Relaxed structures: Fm-3m Al(111) on Fd-3m PrMg2(111)

19 cells of Al(111) on 4 of PrMg2(111), with [2-53] along [10-1]; the film is strained by +0.2% and +0.2% in the plane and +0.0% along its normal. The learned potential PET-MAD placed the film on the substrate, for up to three pairs of terminations. DFT then relaxed up to 6 Å on each side of the interface, with the rest of the substrate held and the rest of the film rigid, and the same atoms of each slab alone.

The strained slab of Fm-3m Al(111) alone (Al114), relaxed in r2SCAN+rVV10:
114
Lattice="12.2881 0 0 -6.1441 10.6418 0 0 0 25.6" pbc="T T F"
Al 4.06 0.503 7.005
Al 8.911 1.063 7.005
Al 1.473 1.623 7.005
Al 6.324 2.184 7.005
Al -1.114 2.744 7.005
Al 3.737 3.304 7.005
Al 8.587 3.864 7.005
Al 1.15 4.424 7.005
Al 6 4.984 7.005
Al -1.437 5.544 7.005
Al 3.413 6.104 7.005
Al 8.264 6.664 7.005
Al 0.826 7.224 7.005
Al 5.677 7.785 7.005
Al -1.761 8.345 7.005
Al 3.09 8.905 7.005
Al -4.348 9.465 7.005
Al 0.503 10.025 7.005
Al 5.353 10.585 7.005
Al 2.429 0.314 9.354
Al 7.279 0.874 9.354
Al -0.158 1.434 9.354
Al 4.692 1.994 9.354
Al 9.543 2.554 9.354
Al 2.105 3.114 9.354
Al 6.956 3.674 9.354
Al -0.482 4.234 9.354
Al 4.369 4.795 9.354
Al -3.069 5.355 9.354
Al 1.782 5.915 9.354
Al 6.633 6.475 9.354
Al -0.805 7.035 9.354
Al 4.045 7.595 9.354
Al -3.392 8.155 9.354
Al 1.459 8.715 9.354
Al 6.309 9.275 9.354
Al -1.128 9.835 9.354
Al 3.722 10.395 9.354
Al 0.804 0.125 11.652
Al 5.654 0.685 11.652
Al 10.505 1.245 11.652
Al 3.067 1.806 11.652
Al 7.918 2.366 11.652
Al 0.48 2.926 11.652
Al 5.331 3.486 11.652
Al -2.107 4.046 11.652
Al 2.744 4.606 11.652
Al 7.595 5.166 11.652
Al 0.157 5.726 11.652
Al 5.008 6.286 11.652
Al -2.43 6.846 11.652
Al 2.421 7.406 11.652
Al 7.271 7.966 11.652
Al -0.166 8.527 11.652
Al 4.684 9.087 11.652
Al -2.753 9.647 11.652
Al 2.097 10.207 11.652
Al 4.037 0.499 13.948
Al 8.888 1.059 13.948
Al 1.451 1.619 13.948
Al 6.301 2.179 13.948
Al -1.136 2.739 13.948
Al 3.714 3.299 13.948
Al 8.565 3.859 13.948
Al 1.127 4.419 13.948
Al 5.978 4.979 13.948
Al -1.46 5.54 13.948
Al 3.391 6.1 13.948
Al 8.241 6.66 13.948
Al 0.804 7.22 13.948
Al 5.654 7.78 13.948
Al -1.783 8.34 13.948
Al 3.067 8.9 13.948
Al -4.37 9.46 13.948
Al 0.48 10.02 13.948
Al 5.331 10.58 13.948
Al 2.427 0.315 16.24
Al 7.277 0.875 16.24
Al -0.16 1.435 16.24
Al 4.69 1.995 16.24
Al 9.541 2.555 16.24
Al 2.103 3.116 16.24
Al 6.954 3.676 16.24
Al -0.484 4.236 16.24
Al 4.367 4.796 16.24
Al -3.071 5.356 16.24
Al 1.78 5.916 16.24
Al 6.631 6.476 16.24
Al -0.807 7.036 16.24
Al 4.044 7.596 16.24
Al -3.394 8.156 16.24
Al 1.457 8.716 16.24
Al 6.307 9.277 16.24
Al -1.13 9.837 16.24
Al 3.72 10.397 16.24
Al 0.815 0.129 18.555
Al 5.665 0.689 18.555
Al 10.516 1.249 18.555
Al 3.078 1.809 18.555
Al 7.929 2.369 18.555
Al 0.491 2.929 18.555
Al 5.342 3.489 18.555
Al -2.096 4.049 18.555
Al 2.755 4.609 18.555
Al 7.605 5.17 18.555
Al 0.168 5.73 18.555
Al 5.019 6.29 18.555
Al -2.419 6.85 18.555
Al 2.432 7.41 18.555
Al 7.282 7.97 18.555
Al -0.155 8.53 18.555
Al 4.695 9.09 18.555
Al -2.742 9.65 18.555
Al 2.108 10.21 18.555

The interface (Al114Mg48Pr24), relaxed in r2SCAN+rVV10:
186
Lattice="12.2881 0 0 -6.1441 10.6418 0 0 0 40.32" pbc="T T F"
Pr 3.063 1.764 6.776
Pr 9.207 1.764 6.776
Pr -0.009 7.085 6.776
Pr 6.135 7.085 6.776
Mg 3.065 5.316 7.111
Mg 9.209 5.316 7.111
Mg -0.007 10.637 7.111
Mg 6.137 10.637 7.111
Pr 0.002 3.548 7.879
Pr 6.146 3.548 7.879
Pr -3.07 8.869 7.879
Pr 3.074 8.869 7.879
Mg 1.535 0.886 9.727
Mg 4.605 0.883 9.732
Mg 7.679 0.886 9.727
Mg 10.749 0.883 9.732
Mg 3.073 3.546 9.727
Mg 9.217 3.546 9.727
Mg -1.537 6.207 9.727
Mg 1.533 6.204 9.732
Mg 4.607 6.207 9.727
Mg 7.678 6.204 9.732
Mg 0.001 8.867 9.727
Mg 6.145 8.867 9.727
Pr 0 3.547 11.624
Pr 6.144 3.547 11.624
Pr -3.072 8.868 11.624
Pr 3.072 8.868 11.624
Mg 3.072 1.774 12.252
Mg 9.216 1.774 12.252
Mg 0 7.095 12.252
Mg 6.144 7.095 12.252
Pr 0 0 12.879
Pr 6.144 0 12.879
Pr -3.072 5.321 12.879
Pr 3.072 5.321 12.879
Mg 3.072 0 14.76
Mg 9.216 0 14.76
Mg -1.536 2.66 14.76
Mg 1.536 2.66 14.76
Mg 4.608 2.66 14.76
Mg 7.68 2.66 14.76
Mg 0 5.321 14.76
Mg 6.144 5.321 14.76
Mg -4.608 7.981 14.76
Mg -1.536 7.981 14.76
Mg 1.536 7.981 14.76
Mg 4.608 7.981 14.76
Pr 0 0.028 16.595
Pr -3.031 5.312 16.606
Pr 3.055 5.29 16.601
Pr 0.011 10.639 16.653
Mg 6.166 3.541 17.221
Mg -3.072 8.898 17.214
Mg 3.058 8.854 17.206
Mg 0.001 3.546 17.264
Pr 6.127 7.112 17.749
Pr 3.054 1.802 18.087
Pr 9.187 1.794 18.091
Pr -0.031 7.102 18.071
Mg 0.027 1.68 19.634
Mg 6.034 1.781 19.65
Mg 4.683 4.528 19.619
Mg 7.675 4.592 19.629
Mg 3.173 7.049 19.611
Mg -3.169 7.155 19.622
Mg -4.727 9.72 19.616
Mg -1.513 9.693 19.637
Mg 4.612 9.676 19.602
Mg 1.587 9.801 19.629
Mg -1.643 4.404 19.653
Mg 1.563 4.557 19.652
Al 6.138 7.149 21.063
Al 9.361 0.493 21.771
Al 1.939 1.024 21.833
Al 4.142 2.697 21.838
Al 1.259 6.645 21.826
Al -1.291 7.719 21.846
Al 9.02 3.239 21.88
Al 6.354 4.377 22.12
Al 3.82 5.558 22.128
Al 8.674 5.997 22.143
Al 3.567 8.382 22.096
Al -3.847 8.776 22.113
Al 5.868 9.995 22.118
Al 6.82 1.557 22.247
Al -0.734 2.193 22.208
Al -0.919 4.999 22.218
Al 0.884 9.414 22.235
Al -1.629 10.617 22.211
Al 1.601 3.756 22.252
Al 10.969 0.63 24.387
Al 3.518 1.233 24.374
Al 8.428 1.768 24.388
Al 0.953 2.302 24.43
Al 5.776 2.904 24.409
Al -1.654 3.466 24.431
Al 3.238 4.011 24.41
Al 8.059 4.547 24.392
Al 0.649 5.146 24.431
Al 5.479 5.727 24.387
Al -1.968 6.272 24.405
Al 2.877 6.828 24.379
Al 7.712 7.363 24.383
Al 0.297 7.907 24.381
Al 5.184 8.472 24.369
Al -2.276 9.03 24.396
Al 2.588 9.625 24.4
Al -4.846 10.181 24.385
Al 6.124 0.094 24.468
Al 7.746 0.3 26.7
Al 0.309 0.86 26.7
Al 5.159 1.42 26.7
Al 10.01 1.98 26.7
Al 2.572 2.541 26.7
Al 7.423 3.101 26.7
Al -0.015 3.661 26.7
Al 4.836 4.221 26.7
Al -2.602 4.781 26.7
Al 2.249 5.341 26.7
Al 7.1 5.901 26.7
Al -0.338 6.461 26.7
Al 4.513 7.021 26.7
Al -2.925 7.581 26.7
Al 1.926 8.141 26.7
Al 6.776 8.701 26.7
Al -0.661 9.262 26.7
Al 4.189 9.822 26.7
Al -3.248 10.382 26.7
Al 9.363 0.487 28.996
Al 1.926 1.047 28.996
Al 6.776 1.607 28.996
Al -0.661 2.167 28.996
Al 4.189 2.727 28.996
Al 9.04 3.287 28.996
Al 1.602 3.847 28.996
Al 6.453 4.407 28.996
Al -0.985 4.968 28.996
Al 3.866 5.528 28.996
Al 8.716 6.088 28.996
Al 1.279 6.648 28.996
Al 6.129 7.208 28.996
Al -1.308 7.768 28.996
Al 3.542 8.328 28.996
Al -3.895 8.888 28.996
Al 0.956 9.448 28.996
Al 5.806 10.008 28.996
Al -1.631 10.569 28.996
Al 6.135 0.11 31.288
Al 10.986 0.67 31.288
Al 3.548 1.23 31.288
Al 8.399 1.79 31.288
Al 0.961 2.35 31.288
Al 5.812 2.91 31.288
Al -1.626 3.47 31.288
Al 3.225 4.03 31.288
Al 8.075 4.59 31.288
Al 0.638 5.151 31.288
Al 5.489 5.711 31.288
Al -1.949 6.271 31.288
Al 2.901 6.831 31.288
Al 7.752 7.391 31.288
Al 0.315 7.951 31.288
Al 5.165 8.511 31.288
Al -2.272 9.071 31.288
Al 2.578 9.631 31.288
Al -4.859 10.191 31.288
Al 7.755 0.292 33.604
Al 0.317 0.853 33.604
Al 5.168 1.413 33.604
Al 10.018 1.973 33.604
Al 2.581 2.533 33.604
Al 7.431 3.093 33.604
Al -0.006 3.653 33.604
Al 4.845 4.213 33.604
Al -2.593 4.773 33.604
Al 2.258 5.333 33.604
Al 7.108 5.893 33.604
Al -0.329 6.454 33.604
Al 4.521 7.014 33.604
Al -2.916 7.574 33.604
Al 1.934 8.134 33.604
Al 6.785 8.694 33.604
Al -0.653 9.254 33.604
Al 4.198 9.814 33.604
Al -3.24 10.374 33.604
